Relaxed point defects in Li6Gd2UN6 (P-31m)

Each is one defect in a periodic cell, named by the atoms that it adds and removes. Nearby atoms may have rearranged, and its site needn't be the most stable one. Unless it was free, the lattice is the bulk crystal's, which may come from another functional.

One N vacancy (Gd12Li36N35U6, net moment 1 μB), relaxed in r2SCAN:
89
Lattice="9.0882 5.2471 0 -9.0882 5.2471 0 18.1765 0 10.9069" pbc="T T T"
Gd 3.031 1.751 0.069
Gd 0.005 3.498 0.07
Gd 6.065 3.498 0.051
Gd 0.005 6.996 0.07
Gd 6.065 6.996 0.051
Gd 3.031 8.743 0.069
N 0.913 1.585 1.212
N -2.113 3.658 1.205
N 3.96 3.664 1.207
N -4.843 5.247 1.198
N 1.216 5.247 1.209
N 7.252 5.247 1.2
N -2.113 6.836 1.205
N 3.96 6.83 1.207
N 0.913 8.909 1.212
Li 5.172 1.586 2.154
Li 8.184 3.733 2.174
Li 2.192 3.768 2.18
Li -1.284 5.247 2.184
Li 4.817 5.247 2.173
Li 10.879 5.247 2.152
Li 2.192 6.726 2.18
Li 8.184 6.761 2.174
Li 5.172 8.908 2.154
Li 10.104 3.213 3.231
Li 10.104 7.281 3.231
Li 7.133 1.861 3.305
Li 4.099 3.374 3.311
Li 0.853 5.247 3.308
Li 6.942 5.247 3.305
Li 13.148 5.247 3.261
Li 4.099 7.12 3.311
Li 7.133 8.633 3.305
N 5.124 1.627 4.197
N 2.085 3.624 4.194
N 8.136 3.607 4.184
N -1.152 5.247 4.197
N 4.887 5.247 4.196
N 2.085 6.87 4.194
N 8.136 6.887 4.184
N 5.124 8.867 4.197
U 3.021 5.247 5.356
U 9.014 5.247 5.409
U 15.147 5.247 5.366
Gd 9.081 1.755 5.532
Gd 6.061 3.493 5.509
Gd 6.061 7.001 5.509
Gd 9.081 8.739 5.532
Gd 12.134 3.455 5.573
Gd 12.134 7.039 5.573
N 13.026 1.613 6.654
N 10.017 3.646 6.675
N 16.056 3.67 6.669
N 7.197 5.247 6.707
N 13.288 5.247 6.66
N 19.386 5.247 6.661
N 10.017 6.849 6.675
N 16.056 6.824 6.669
N 13.026 8.882 6.654
Li 11.218 1.538 7.636
Li 8.191 3.705 7.65
Li 14.267 3.721 7.642
Li 4.859 5.247 7.606
Li 10.854 5.247 7.628
Li 16.91 5.247 7.636
Li 8.191 6.789 7.65
Li 14.267 6.773 7.642
Li 11.218 8.956 7.636
Li 13.189 1.856 8.75
Li 10.167 3.39 8.761
Li 16.226 3.395 8.763
Li 6.943 5.247 8.764
Li 12.987 5.247 8.764
Li 19.057 5.247 8.762
Li 10.167 7.104 8.761
Li 16.226 7.099 8.763
Li 13.189 8.638 8.75
N 14.207 3.62 9.648
N 20.271 3.621 9.65
N 23.086 5.247 9.634
N 14.207 6.874 9.648
N 20.271 6.873 9.65
N 17.242 1.632 9.654
N 10.97 5.247 9.654
N 17.03 5.247 9.65
N 17.242 8.862 9.654
U 9.09 5.247 10.816
U 15.15 5.247 10.818
U 21.216 5.247 10.807
